Relaxed structures: Fm-3m LiI(111) on R3m InGaZnO4(11-20)

6 cells of LiI(111) on 2 of InGaZnO4(11-20), with [10-1] along [1-10-1]; the film is strained by +4.7% and +1.4% in the plane and −1.5% along its normal. The learned potential PET-MAD placed the film on the substrate, for up to three pairs of terminations. DFT then relaxed up to 6 Å on each side of the interface, with the rest of the substrate held and the rest of the film rigid, and the same atoms of each slab alone.

The interface (22 Ga, 36 I, 22 In, 36 Li, 88 O and 22 Zn atoms), relaxed in r2SCAN+rVV10:
226
Lattice="1.911 8.5737 0 -11.4659 0 0 0 0 50.4" pbc="T T F"
O -7.577 4.18 6.86
O -1.844 4.18 6.86
O -7.63 7.833 6.89
O -1.897 7.833 6.89
O -5.42 2.14 6.97
O 0.313 2.14 6.97
O -9.683 5.733 7.003
O -3.95 5.733 7.003
In -9.531 3.436 7.118
In -3.798 3.436 7.118
Ga -7.837 6.018 7.132
Ga -2.104 6.018 7.132
Zn -11.1 0.28 7.229
Zn -5.367 0.28 7.229
O -8.553 2 8.531
O -2.82 2 8.531
In -6.665 3.05 8.531
In -0.932 3.05 8.531
O -4.706 8.067 8.499
O 1.027 8.067 8.499
Zn -6.638 8.566 8.512
Zn -0.905 8.566 8.512
Ga -4.809 6.088 8.612
Ga 0.924 6.088 8.612
O -6.696 6.097 8.675
O -0.963 6.097 8.675
O -4.853 4.138 8.844
O 0.88 4.138 8.844
O -7.597 8.072 10.224
O -1.864 8.072 10.224
O -5.755 1.94 10.261
O -0.022 1.94 10.261
In -9.554 2.963 10.287
In -3.821 2.963 10.287
O -7.678 4.095 10.255
O -1.945 4.095 10.255
Ga -7.65 6.053 10.292
Ga -1.917 6.053 10.292
O -9.55 6.177 10.269
O -3.817 6.177 10.269
Zn -9.534 8.552 10.281
Zn -3.801 8.552 10.281
Zn -8.599 0.006 11.917
Zn -2.867 0.006 11.917
O -8.599 1.974 11.917
O -2.867 1.974 11.917
In -6.688 3.033 11.917
In -0.956 3.033 11.917
O -10.51 4.107 11.917
O -4.777 4.107 11.917
O -6.688 6.074 11.917
Ga -4.777 6.055 11.917
O -0.956 6.074 11.917
Ga 0.956 6.055 11.917
O -4.777 8.024 11.917
O 0.956 8.024 11.917
Zn -5.733 0.006 13.572
Zn 0 0.006 13.572
O -5.733 1.974 13.572
O 0 1.974 13.572
In -9.555 3.033 13.572
In -3.822 3.033 13.572
O -7.644 4.107 13.572
O -1.911 4.107 13.572
O -9.555 6.074 13.572
Ga -7.644 6.055 13.572
O -3.822 6.074 13.572
Ga -1.911 6.055 13.572
O -7.644 8.024 13.572
O -1.911 8.024 13.572
Zn -8.599 0.006 15.227
Zn -2.867 0.006 15.227
O -8.599 1.974 15.227
O -2.867 1.974 15.227
In -6.688 3.033 15.227
In -0.956 3.033 15.227
O -10.51 4.107 15.227
O -4.777 4.107 15.227
O -6.688 6.074 15.227
Ga -4.777 6.055 15.227
O -0.956 6.074 15.227
Ga 0.956 6.055 15.227
O -4.777 8.024 15.227
O 0.956 8.024 15.227
Zn -5.733 0.006 16.882
Zn 0 0.006 16.882
O -5.733 1.974 16.882
O 0 1.974 16.882
In -9.555 3.033 16.882
In -3.822 3.033 16.882
O -7.644 4.107 16.882
O -1.911 4.107 16.882
O -9.555 6.074 16.882
Ga -7.644 6.055 16.882
O -3.822 6.074 16.882
Ga -1.911 6.055 16.882
O -7.644 8.024 16.882
O -1.911 8.024 16.882
Zn -8.599 0.006 18.537
Zn -2.867 0.006 18.537
O -8.599 1.974 18.537
O -2.867 1.974 18.537
In -6.688 3.033 18.537
In -0.956 3.033 18.537
O -10.51 4.107 18.537
O -4.777 4.107 18.537
O -6.688 6.074 18.537
Ga -4.777 6.055 18.537
O -0.956 6.074 18.537
Ga 0.956 6.055 18.537
O -4.777 8.024 18.537
O 0.956 8.024 18.537
Zn -11.438 0.039 20.144
O -5.749 1.951 20.187
O 0.022 2.003 20.185
In -9.531 3.038 20.192
In -3.832 2.983 20.174
O -7.641 4.1 20.197
O -1.946 4.082 20.179
O -9.555 6.081 20.178
Ga -7.651 6.055 20.174
O -3.828 6.134 20.191
Ga -1.928 6.051 20.152
O -7.628 8.044 20.206
O -1.903 8.04 20.201
Zn -3.825 8.565 20.194
O -4.836 4.133 21.693
O 0.908 8.109 21.745
O -0.952 5.963 21.75
O -6.696 6.139 21.809
Ga 0.934 6.09 21.832
Zn -2.877 0.037 21.874
O -8.558 1.941 21.876
O -2.838 2.024 21.928
In -6.687 3.037 21.904
In -0.908 3.054 21.854
O -10.468 4.116 21.857
Ga -4.804 6.07 21.852
Zn -6.65 8.539 21.906
O -4.703 8.023 21.959
Zn -5.412 0.192 23.329
Ga -2.03 5.965 23.319
Zn -9.49 8.529 23.329
O -5.525 2.055 23.414
In -3.842 3.302 23.397
O -7.745 4.212 23.425
Ga -7.852 6.066 23.362
O -9.667 6.324 23.431
O 0.163 1.972 23.468
In -9.491 3.056 23.462
O -3.911 5.748 23.492
O -1.867 7.789 23.453
O -1.831 4.103 23.582
O -7.575 7.953 23.58
Li -0.915 2.878 24.763
Li -4.594 5.919 25.191
Li -7.586 8.438 25.328
I -8.303 2.079 26.079
I -0.81 0.327 26.207
I -3.932 3.354 26.345
I 0.153 4.86 26.303
I -7.109 6.013 26.358
I -3.227 7.822 26.459
Li -10.645 2.489 27.85
Li -3.174 0.85 27.92
Li -2.189 5.373 27.861
Li -9.725 6.602 27.931
Li -6.522 3.71 28.003
Li -5.404 8.018 28.218
I -9.81 0.004 29.607
I -1.557 2.817 29.639
I -5.731 1.49 29.688
I -8.889 4.295 29.672
I -4.722 5.673 29.708
I -0.612 7.16 29.685
Li -0.798 0.495 31.365
Li -8.123 1.924 31.365
Li -3.983 3.353 31.365
Li 0.157 4.782 31.365
Li -7.168 6.21 31.365
Li -3.028 7.639 31.365
I -3.24 0.971 33.062
I -10.565 2.4 33.062
I -6.425 3.829 33.062
I -2.284 5.258 33.062
I -9.61 6.687 33.062
I -5.469 8.116 33.062
Li -9.822 0.018 34.759
Li -5.682 1.447 34.759
Li -1.541 2.876 34.759
Li -8.867 4.305 34.759
Li -4.726 5.734 34.759
Li -0.586 7.163 34.759
I -0.798 0.495 36.457
I -8.123 1.924 36.457
I -3.983 3.353 36.457
I 0.157 4.782 36.457
I -7.168 6.21 36.457
I -3.028 7.639 36.457
Li -3.24 0.971 38.154
Li -10.565 2.4 38.154
Li -6.425 3.829 38.154
Li -2.284 5.258 38.154
Li -9.61 6.687 38.154
Li -5.469 8.116 38.154
I -9.825 0.018 39.752
I -1.544 2.876 39.752
I -4.729 5.734 39.752
I -5.644 1.497 39.887
I -8.829 4.355 39.887
I -0.548 7.213 39.887
Li -8.312 1.706 41.479
Li -0.031 4.564 41.479
Li -3.216 7.422 41.479
Li -0.658 0.645 41.571
Li -3.843 3.503 41.571
Li -7.028 6.36 41.571
I -10.513 2.456 43.157
I -2.232 5.314 43.157
I -5.417 8.172 43.157
I -3.001 1.235 43.349
I -6.186 4.093 43.349
I -9.371 6.951 43.349
Li -5.617 1.52 43.597
Li -8.802 4.378 43.597
Li -0.521 7.236 43.597

The strained slab of Fm-3m LiI(111) alone (36 I and 36 Li atoms), relaxed in r2SCAN+rVV10:
72
Lattice="1.911 8.5737 0 -11.4659 0 0 0 0 32" pbc="T T F"
Li -1.697 2.75 7.022
I -4.253 3.106 7.622
I 0.007 4.669 7.631
I -7.481 5.896 7.628
I -1.023 0.255 7.658
I -8.29 1.807 7.698
I -3.081 7.536 7.719
Li -4.882 5.649 8.113
Li -8.012 8.416 8.222
Li -3.399 0.834 9.227
Li -6.834 3.564 9.235
Li -9.92 6.318 9.249
Li -5.095 8.516 9.324
Li -10.542 2.657 9.359
Li -2.057 5.422 9.399
I -4.763 5.742 11.018
I -1.574 2.863 11.063
I -8.918 4.285 11.148
I -0.595 7.147 11.144
I -7.947 8.561 11.056
I -5.682 1.496 11.17
Li -0.813 0.501 12.746
Li -8.139 1.93 12.746
Li -3.998 3.359 12.746
Li 0.142 4.788 12.746
Li -7.183 6.217 12.746
Li -3.043 7.646 12.746
I -3.255 0.977 14.444
I -10.581 2.406 14.444
I -6.44 3.835 14.444
I -2.3 5.264 14.444
I -9.625 6.693 14.444
I -5.485 8.122 14.444
Li -9.838 0.025 16.141
Li -5.697 1.454 16.141
Li -1.557 2.883 16.141
Li -8.882 4.312 16.141
Li -4.742 5.74 16.141
Li -0.601 7.17 16.141
I -0.813 0.501 17.838
I -8.139 1.93 17.838
I -3.998 3.359 17.838
I 0.142 4.788 17.838
I -7.183 6.217 17.838
I -3.043 7.646 17.838
Li -3.255 0.977 19.535
Li -10.581 2.406 19.535
Li -6.44 3.835 19.535
Li -2.3 5.264 19.535
Li -9.625 6.693 19.535
Li -5.485 8.122 19.535
I -9.84 0.024 21.134
I -1.559 2.882 21.134
I -4.744 5.74 21.134
I -5.66 1.503 21.268
I -8.845 4.361 21.268
I -0.564 7.219 21.268
Li -8.327 1.712 22.86
Li -0.046 4.57 22.86
Li -3.231 7.428 22.86
Li -0.673 0.651 22.953
Li -3.858 3.509 22.953
Li -7.043 6.367 22.953
I -10.528 2.462 24.538
I -2.247 5.32 24.538
I -5.432 8.178 24.538
I -3.017 1.242 24.731
I -6.202 4.1 24.731
I -9.387 6.957 24.731
Li -5.632 1.526 24.978
Li -8.817 4.384 24.978
Li -0.536 7.242 24.978

The interface (22 Ga, 36 I, 22 In, 36 Li, 88 O and 22 Zn atoms), relaxed in r2SCAN+rVV10:
226
Lattice="1.911 8.5737 0 -11.4659 0 0 0 0 53.76" pbc="T T F"
O -7.577 4.18 7.194
O -1.844 4.18 7.194
O -7.63 7.833 7.224
O -1.897 7.833 7.224
O -5.42 2.14 7.304
O 0.313 2.14 7.304
O -9.683 5.733 7.337
O -3.95 5.733 7.337
In -9.531 3.436 7.452
In -3.798 3.436 7.452
Ga -7.837 6.018 7.466
Ga -2.104 6.018 7.466
Zn -11.1 0.28 7.563
Zn -5.367 0.28 7.563
O -4.706 8.067 8.833
O 1.027 8.067 8.833
Zn -6.638 8.566 8.847
Zn -0.905 8.566 8.847
O -8.553 2 8.865
O -2.82 2 8.865
In -6.665 3.05 8.866
In -0.932 3.05 8.866
Ga -4.809 6.088 8.946
Ga 0.924 6.088 8.946
O -6.696 6.097 9.009
O -0.963 6.097 9.009
O -4.853 4.138 9.178
O 0.88 4.138 9.178
O -5.755 1.94 10.595
O -0.022 1.94 10.595
In -9.554 2.963 10.621
In -3.821 2.963 10.621
O -7.678 4.095 10.588
O -1.945 4.095 10.588
Ga -7.65 6.053 10.626
Ga -1.917 6.053 10.626
O -9.55 6.177 10.604
O -3.817 6.177 10.604
O -7.597 8.072 10.559
O -1.864 8.072 10.559
Zn -9.534 8.552 10.615
Zn -3.801 8.552 10.615
Zn -8.599 0.006 12.251
Zn -2.867 0.006 12.251
O -8.599 1.974 12.251
O -2.867 1.974 12.251
In -6.688 3.033 12.251
In -0.956 3.033 12.251
O -10.51 4.107 12.251
O -4.777 4.107 12.251
O -6.688 6.074 12.251
Ga -4.777 6.055 12.251
O -0.956 6.074 12.251
Ga 0.956 6.055 12.251
O -4.777 8.024 12.251
O 0.956 8.024 12.251
Zn -5.733 0.006 13.906
Zn 0 0.006 13.906
O -5.733 1.974 13.906
O 0 1.974 13.906
In -9.555 3.033 13.906
In -3.822 3.033 13.906
O -7.644 4.107 13.906
O -1.911 4.107 13.906
O -9.555 6.074 13.906
Ga -7.644 6.055 13.906
O -3.822 6.074 13.906
Ga -1.911 6.055 13.906
O -7.644 8.024 13.906
O -1.911 8.024 13.906
Zn -8.599 0.006 15.561
Zn -2.867 0.006 15.561
O -8.599 1.974 15.561
O -2.867 1.974 15.561
In -6.688 3.033 15.561
In -0.956 3.033 15.561
O -10.51 4.107 15.561
O -4.777 4.107 15.561
O -6.688 6.074 15.561
Ga -4.777 6.055 15.561
O -0.956 6.074 15.561
Ga 0.956 6.055 15.561
O -4.777 8.024 15.561
O 0.956 8.024 15.561
Zn -5.733 0.006 17.216
Zn 0 0.006 17.216
O -5.733 1.974 17.216
O 0 1.974 17.216
In -9.555 3.033 17.216
In -3.822 3.033 17.216
O -7.644 4.107 17.216
O -1.911 4.107 17.216
O -9.555 6.074 17.216
Ga -7.644 6.055 17.216
O -3.822 6.074 17.216
Ga -1.911 6.055 17.216
O -7.644 8.024 17.216
O -1.911 8.024 17.216
Zn -8.599 0.006 18.871
Zn -2.867 0.006 18.871
O -8.599 1.974 18.871
O -2.867 1.974 18.871
In -6.688 3.033 18.871
In -0.956 3.033 18.871
O -10.51 4.107 18.871
O -4.777 4.107 18.871
O -6.688 6.074 18.871
Ga -4.777 6.055 18.871
O -0.956 6.074 18.871
Ga 0.956 6.055 18.871
O -4.777 8.024 18.871
O 0.956 8.024 18.871
O -5.744 1.944 20.515
O -0.03 1.937 20.525
In -9.567 2.966 20.484
In -3.807 2.968 20.509
O -7.679 4.103 20.51
O -1.936 4.099 20.54
Ga -7.639 6.062 20.52
Ga -1.915 6.059 20.497
O -9.54 6.187 20.514
O -3.823 6.157 20.525
Zn -9.53 8.548 20.533
Zn -3.814 8.554 20.507
O -7.585 8.049 20.561
O -1.883 8.079 20.556
O 0.878 4.16 21.921
O -4.813 4.101 22.003
O -0.932 6.161 22.093
O -8.568 2.026 22.216
In -0.923 3.04 22.249
In -6.673 3.057 22.171
O -6.697 6.002 22.161
Ga -4.809 6.072 22.189
Ga 0.96 6.104 22.182
Zn -8.585 0.037 22.267
O -2.835 2 22.299
O -4.741 8.056 22.264
O 1.031 8.07 22.307
Zn -0.898 8.563 22.272
Zn -5.409 0.266 23.533
In -9.552 3.435 23.624
Ga -2.076 6.038 23.628
Zn -11.215 0.255 23.744
In -3.737 3.411 23.726
O -5.552 2.13 23.827
O 0.311 2.159 23.822
O -9.602 5.694 23.767
O -3.912 5.748 23.777
Ga -7.759 6.032 23.77
O -7.652 7.885 23.807
O -1.763 4.229 23.872
O -1.921 7.859 23.907
O -7.567 4.074 23.962
Li -6.439 3.156 25.138
I 1.18 8.237 26.34
I -6.541 5.927 26.372
I -3.743 2.759 26.549
Li -8.974 6.121 27.663
Li -3.013 0.307 27.829
Li -10.86 1.3 28.17
Li -2.484 4.305 28.435
Li -5.52 7.188 28.54
I -9.119 3.372 29.2
I -5.723 0.52 29.526
I -0.754 6.249 29.451
I -1.607 1.962 29.799
I -7.981 7.74 29.807
I -4.797 4.865 29.855
Li -8.053 1.324 31.101
Li 0.249 4.016 31.146
Li -3.055 6.805 31.228
Li -3.999 2.55 31.473
Li -7.055 5.473 31.56
Li 1.133 8.296 31.565
I -3.244 0.153 33.054
I -10.569 1.582 33.054
I -6.428 3.011 33.054
I -2.288 4.44 33.054
I -9.614 5.869 33.054
I -5.473 7.298 33.054
Li -5.685 0.629 34.751
Li -1.545 2.058 34.751
Li -8.87 3.487 34.751
Li -4.73 4.916 34.751
Li -0.589 6.345 34.751
Li -7.915 7.774 34.751
I -8.127 1.106 36.448
I -3.987 2.535 36.448
I 0.154 3.963 36.448
I -7.172 5.393 36.448
I -3.031 6.821 36.448
I 1.109 8.25 36.448
Li -3.244 0.153 38.145
Li -10.569 1.582 38.145
Li -6.428 3.011 38.145
Li -2.288 4.44 38.145
Li -9.614 5.869 38.145
Li -5.473 7.298 38.145
I -5.685 0.629 39.843
I -1.545 2.058 39.843
I -8.87 3.487 39.843
I -4.73 4.916 39.843
I -0.589 6.345 39.843
I -7.915 7.774 39.843
Li -8.058 1.169 41.465
Li 0.223 4.027 41.465
Li -2.962 6.885 41.465
Li -4.05 2.443 41.658
Li -7.235 5.301 41.658
Li 1.046 8.159 41.658
I -10.547 1.595 43.038
I -2.267 4.453 43.038
I -5.452 7.311 43.038
I -3.191 0.212 43.381
I -6.376 3.07 43.381
I -9.561 5.928 43.381
Li -1.447 2.156 44.495
Li -4.631 5.014 44.495
Li -7.817 7.872 44.495
Li -9.505 2.743 45.386
Li -1.224 5.601 45.386
Li -4.409 8.459 45.386
I -8.605 0.544 46.645
I -0.324 3.402 46.645
I -3.509 6.26 46.645

The strained slab of Fm-3m LiI(111) alone (36 I and 36 Li atoms), relaxed in r2SCAN+rVV10:
72
Lattice="1.911 8.5737 0 -11.4659 0 0 0 0 33.6" pbc="T T F"
I -0.327 0.189 6.605
I -3.555 2.985 6.637
I -6.639 5.963 6.606
Li -2.611 0.795 7.902
Li -5.824 3.738 7.879
Li -8.944 6.583 7.855
Li -10.636 1.458 8.714
Li -2.372 4.294 8.711
Li -5.523 7.195 8.758
I -8.889 3.396 9.794
I -0.622 6.249 9.791
I -5.689 0.543 9.871
I -1.515 2.034 10.21
I -4.706 4.891 10.213
I -7.894 7.747 10.211
Li -7.986 1.252 11.524
Li 0.308 4.095 11.502
Li -2.859 6.906 11.543
Li -3.931 2.543 11.829
Li -7.051 5.482 11.915
Li 1.22 8.32 11.896
I -3.175 0.16 13.404
I -10.5 1.589 13.404
I -6.36 3.018 13.404
I -2.219 4.447 13.404
I -9.545 5.876 13.404
I -5.404 7.304 13.404
Li -5.617 0.636 15.101
Li -1.476 2.065 15.101
Li -8.802 3.494 15.101
Li -4.661 4.923 15.101
Li -0.521 6.352 15.101
Li -7.846 7.781 15.101
I -8.058 1.112 16.798
I -3.918 2.541 16.798
I 0.223 3.97 16.798
I -7.103 5.399 16.798
I -2.962 6.828 16.798
I 1.178 8.257 16.798
Li -3.175 0.16 18.496
Li -10.5 1.589 18.496
Li -6.36 3.018 18.496
Li -2.219 4.447 18.496
Li -9.545 5.876 18.496
Li -5.404 7.304 18.496
I -5.617 0.636 20.193
I -1.476 2.065 20.193
I -8.802 3.494 20.193
I -4.661 4.923 20.193
I -0.521 6.352 20.193
I -7.846 7.781 20.193
Li -7.989 1.176 21.815
Li 0.292 4.034 21.815
Li -2.893 6.891 21.815
Li -3.981 2.449 22.009
Li -7.166 5.307 22.009
Li 1.115 8.165 22.009
I -10.479 1.602 23.388
I -2.198 4.46 23.388
I -5.383 7.318 23.388
I -3.122 0.219 23.731
I -6.307 3.077 23.731
I -9.492 5.935 23.731
Li -1.378 2.163 24.845
Li -4.563 5.021 24.845
Li -7.748 7.879 24.845
Li -9.436 2.75 25.736
Li -1.155 5.608 25.736
Li -4.34 8.466 25.736
I -8.536 0.551 26.995
I -0.255 3.409 26.995
I -3.44 6.267 26.995
